Relaxed structures: Fm-3m Al(110) on R3c Ag3AsS3(11-20)

10 cells of Al(110) on 2 of Ag3AsS3(11-20), with [1-1-4] along [1-102]; the film is strained by +1.3% and −3.5% in the plane and +1.3% along its normal. The learned potential PET-MAD placed the film on the substrate, for up to three pairs of terminations. DFT then relaxed up to 6 Å on each side of the interface, with the rest of the substrate held and the rest of the film rigid, and the same atoms of each slab alone.

The interface (Ag60Al90As20S60), relaxed in r2SCAN+rVV10:
230
Lattice="-3.0532 7.9772 0 -10.649 -7.9772 0 0 0 51.84" pbc="T T F"
S -9.632 -3.913 6.563
S -5.834 4.064 6.563
S -7.887 0.233 7.042
S -1.036 0.233 7.042
Ag -11.705 -5.183 7.137
Ag -7.907 2.795 7.137
Ag -11.347 -2.427 7.33
Ag -4.496 -2.428 7.33
Ag -9.972 -0.137 8.282
Ag -3.12 -0.137 8.282
As -8.455 -3.236 8.383
As -4.657 4.741 8.383
S -7.059 -5.064 8.482
S -3.261 2.913 8.482
As -10.354 -7.172 8.747
As -6.556 0.805 8.747
S -12.098 -1.048 9.105
S -5.246 -1.048 9.105
Ag -12.03 -4.182 9.873
Ag -8.232 3.795 9.873
S -9.627 -3.768 10.317
S -5.829 4.209 10.317
S -8.017 0.377 10.463
S -1.166 0.376 10.463
Ag -10.583 1.812 10.643
Ag -3.732 1.812 10.643
Ag -10.289 -1.586 11.243
Ag -3.438 -1.586 11.243
Ag -7.114 -1.595 11.646
Ag -3.317 6.383 11.646
Ag -10.774 -6.376 12.258
S -6.183 -3.733 12.314
Ag -6.976 1.601 12.258
S -2.385 4.244 12.314
S -11.332 0.349 12.44
S -4.481 0.349 12.44
Ag -8.465 -4.213 13.034
Ag -4.668 3.764 13.034
S -8.541 -0.98 13.972
S -1.69 -0.98 13.972
As -11.754 -3.103 14.098
As -4.903 -3.103 14.098
As -9.855 0.886 14.098
As -3.004 0.886 14.098
S -10.44 -4.968 14.225
S -6.642 3.009 14.225
Ag -13.418 -0.225 15.163
Ag -6.566 -0.224 15.163
S -6.38 -3.639 15.757
S -2.582 4.338 15.757
Ag -8.875 -2.387 15.938
S -11.135 0.255 15.883
S -4.284 0.255 15.883
Ag -5.077 5.59 15.938
Ag -9.013 -5.583 16.551
Ag -5.216 2.394 16.551
Ag -8.641 2.394 17.003
Ag -1.79 2.394 17.003
Ag -12.301 -2.387 17.615
Ag -5.449 -2.387 17.615
S -7.709 0.255 17.671
S -0.858 0.255 17.671
S -9.806 -3.639 17.797
S -6.008 4.338 17.797
Ag -9.992 -0.225 18.391
Ag -3.141 -0.225 18.391
S -7.015 -4.968 19.329
S -3.217 3.009 19.329
As -10.227 -7.091 19.456
As -8.328 -3.103 19.456
As -6.429 0.886 19.456
As -4.53 4.875 19.456
S -11.967 -0.98 19.582
S -5.116 -0.98 19.582
Ag -11.891 -4.213 20.52
Ag -8.093 3.764 20.52
S -7.907 0.349 21.114
S -1.056 0.349 21.114
S -9.608 -3.733 21.24
S -5.81 4.244 21.24
Ag -10.402 1.601 21.296
Ag -3.55 1.601 21.296
Ag -10.54 -1.595 21.908
Ag -3.689 -1.595 21.908
Ag -7.114 -1.595 22.36
Ag -3.317 6.383 22.36
Ag -10.774 -6.376 22.973
S -6.183 -3.733 23.028
Ag -6.976 1.601 22.973
S -2.385 4.244 23.028
S -11.332 0.349 23.154
S -4.481 0.349 23.154
Ag -8.465 -4.213 23.748
Ag -4.668 3.764 23.748
S -8.541 -0.98 24.686
S -1.69 -0.98 24.686
As -11.754 -3.103 24.813
As -4.903 -3.103 24.813
As -9.855 0.886 24.813
As -3.004 0.886 24.813
S -10.44 -4.968 24.939
S -6.642 3.009 24.939
Ag -13.418 -0.225 25.877
Ag -6.566 -0.224 25.877
S -6.38 -3.639 26.471
S -2.582 4.338 26.471
S -11.135 0.255 26.597
S -4.284 0.255 26.597
Ag -8.875 -2.387 26.653
Ag -5.077 5.59 26.653
Ag -9.063 -5.57 27.23
Ag -5.313 2.369 27.262
Ag -8.729 2.445 27.85
Ag -1.841 2.481 27.883
Ag -12.471 -2.353 28.356
Ag -5.543 -2.353 28.359
S -7.58 0.35 28.368
S -0.812 0.304 28.386
S -9.805 -3.619 28.539
S -5.969 4.364 28.517
Ag -9.896 -0.468 28.858
Ag -3.159 -0.028 29.088
As -10.035 -7.026 30.045
As -8.143 -3.185 30.038
As -4.295 4.821 29.991
S -7.042 -5.17 30.084
S -3.342 2.796 30.191
S -11.898 -0.984 30.288
S -5.117 -0.897 30.279
As -6.639 0.828 30.401
Ag -8.164 3.93 31.111
S -8.367 -0.076 31.562
S -5.926 4.659 31.712
S -0.941 0.723 31.766
S -9.452 -3.618 31.953
Ag -1.611 3.332 32.02
Ag -4.215 2.095 32.619
Ag -9.855 2.236 32.645
Ag -12.289 -1.763 32.687
Ag -4.382 -1.359 32.675
Al -10.728 -7.644 33.87
Al -8.186 -3.669 33.89
Al -5.447 -3.673 33.912
Al -8.287 0.231 33.855
Al -11.076 0.288 33.997
Al -5.683 4.274 33.982
Al -2.994 4.297 34.026
Al -10.91 -3.704 34.095
Al -2.8 0.312 34.058
Al -5.635 0.389 34.06
Al -6.898 -1.721 35.321
Al -9.775 2.283 35.346
Al -7.058 2.326 35.324
Al -4.43 6.291 35.339
Al -9.468 -5.698 35.353
Al -12.356 -1.689 35.419
Al -9.602 -1.671 35.364
Al -4.121 -1.709 35.371
Al -4.29 2.304 35.412
Al -1.535 2.278 35.441
Al -10.743 -7.703 36.814
Al -8.166 -3.709 36.798
Al -5.438 -3.698 36.759
Al -11.058 0.305 36.78
Al -8.313 0.311 36.802
Al -5.584 0.293 36.795
Al -2.844 0.277 36.833
Al -5.736 4.281 36.815
Al -2.991 4.284 36.81
Al -10.897 -3.681 36.854
Al -9.447 -5.704 38.23
Al -9.605 -1.692 38.232
Al -6.873 -1.713 38.22
Al -4.133 -1.718 38.229
Al -9.763 2.289 38.241
Al -7.034 2.289 38.227
Al -4.287 2.274 38.246
Al -1.548 2.28 38.247
Al -4.443 6.265 38.239
Al -12.341 -1.707 38.251
Al -10.74 -7.693 39.676
Al -10.896 -3.705 39.676
Al -8.156 -3.705 39.676
Al -5.415 -3.705 39.676
Al -11.053 0.284 39.676
Al -8.312 0.284 39.676
Al -5.572 0.284 39.676
Al -2.831 0.284 39.676
Al -5.728 4.272 39.676
Al -2.987 4.272 39.676
Al -9.447 -5.7 41.128
Al -12.344 -1.712 41.128
Al -9.604 -1.711 41.128
Al -6.863 -1.712 41.128
Al -4.123 -1.711 41.128
Al -9.76 2.277 41.128
Al -7.02 2.277 41.128
Al -4.279 2.277 41.128
Al -1.539 2.277 41.128
Al -4.436 6.266 41.128
Al -10.739 -7.692 42.513
Al -10.895 -3.704 42.513
Al -8.155 -3.704 42.513
Al -5.414 -3.704 42.513
Al -11.052 0.285 42.513
Al -8.311 0.285 42.513
Al -5.571 0.285 42.513
Al -2.83 0.285 42.513
Al -5.727 4.273 42.513
Al -2.987 4.273 42.513
Al -9.449 -5.698 43.989
Al -12.346 -1.709 43.989
Al -9.605 -1.709 43.989
Al -6.865 -1.709 43.989
Al -4.125 -1.709 43.989
Al -9.762 2.279 43.989
Al -7.021 2.28 43.989
Al -4.281 2.28 43.989
Al -1.54 2.28 43.989
Al -4.437 6.268 43.989
Al -10.74 -7.69 45.334
Al -10.896 -3.701 45.334
Al -8.155 -3.701 45.334
Al -5.415 -3.701 45.334
Al -11.052 0.287 45.334
Al -8.312 0.287 45.334
Al -5.571 0.287 45.334
Al -2.831 0.287 45.334
Al -5.728 4.276 45.334
Al -2.987 4.276 45.334

The strained slab of Fm-3m Al(110) alone (Al90), relaxed in r2SCAN+rVV10:
90
Lattice="-3.0532 7.9772 0 -10.649 -7.9772 0 0 0 25.6" pbc="T T F"
Al -10.748 -7.68 7.135
Al -10.905 -3.692 7.134
Al -8.164 -3.692 7.135
Al -5.424 -3.692 7.134
Al -11.061 0.297 7.134
Al -8.321 0.297 7.135
Al -5.58 0.297 7.134
Al -2.84 0.297 7.134
Al -5.737 4.286 7.134
Al -2.996 4.286 7.134
Al -9.456 -5.686 8.493
Al -12.353 -1.697 8.493
Al -9.612 -1.697 8.493
Al -6.872 -1.697 8.493
Al -4.131 -1.697 8.493
Al -9.769 2.292 8.493
Al -7.028 2.291 8.493
Al -4.288 2.292 8.493
Al -1.547 2.292 8.493
Al -4.444 6.28 8.493
Al -10.748 -7.68 9.927
Al -10.904 -3.692 9.927
Al -8.164 -3.692 9.927
Al -5.423 -3.692 9.927
Al -11.06 0.297 9.927
Al -8.32 0.297 9.927
Al -5.58 0.297 9.927
Al -2.839 0.297 9.927
Al -5.736 4.286 9.927
Al -2.995 4.286 9.927
Al -9.456 -5.686 11.34
Al -12.352 -1.697 11.34
Al -9.612 -1.697 11.34
Al -6.872 -1.697 11.34
Al -4.131 -1.697 11.34
Al -9.768 2.291 11.34
Al -7.028 2.291 11.34
Al -4.287 2.291 11.34
Al -1.547 2.291 11.34
Al -4.444 6.28 11.34
Al -10.748 -7.68 12.794
Al -10.904 -3.691 12.794
Al -8.163 -3.691 12.794
Al -5.423 -3.691 12.794
Al -11.06 0.297 12.794
Al -8.32 0.297 12.794
Al -5.579 0.297 12.794
Al -2.839 0.297 12.794
Al -5.736 4.286 12.794
Al -2.995 4.286 12.794
Al -9.455 -5.687 14.246
Al -12.352 -1.698 14.246
Al -9.612 -1.698 14.246
Al -6.871 -1.698 14.246
Al -4.131 -1.698 14.246
Al -9.768 2.291 14.246
Al -7.028 2.291 14.246
Al -4.287 2.29 14.246
Al -1.547 2.291 14.246
Al -4.444 6.279 14.246
Al -10.747 -7.679 15.631
Al -10.903 -3.69 15.631
Al -8.163 -3.69 15.631
Al -5.422 -3.69 15.631
Al -11.059 0.298 15.631
Al -8.319 0.298 15.631
Al -5.579 0.298 15.631
Al -2.838 0.298 15.631
Al -5.735 4.287 15.631
Al -2.994 4.287 15.631
Al -9.457 -5.684 17.107
Al -12.354 -1.696 17.107
Al -9.613 -1.696 17.107
Al -6.873 -1.696 17.107
Al -4.132 -1.696 17.107
Al -9.77 2.293 17.107
Al -7.029 2.293 17.107
Al -4.289 2.293 17.107
Al -1.548 2.293 17.107
Al -4.445 6.282 17.107
Al -10.747 -7.676 18.452
Al -10.904 -3.688 18.452
Al -8.163 -3.688 18.452
Al -5.423 -3.688 18.452
Al -11.06 0.301 18.452
Al -8.32 0.301 18.452
Al -5.579 0.301 18.452
Al -2.839 0.301 18.452
Al -5.736 4.289 18.452
Al -2.995 4.289 18.452
